Relaxed crystal structures

YBiO3 (R3c), relaxed in r2SCAN:
{"group": "R3c", "cell": {"a": 6.055, "c": 15.025}, "sites": [["Y", "6a", 0, 0, 0], ["Bi", "6a", 0, 0, 0.2119], ["O", "18b", 0.0464, 0.2907, 0.1118]]}
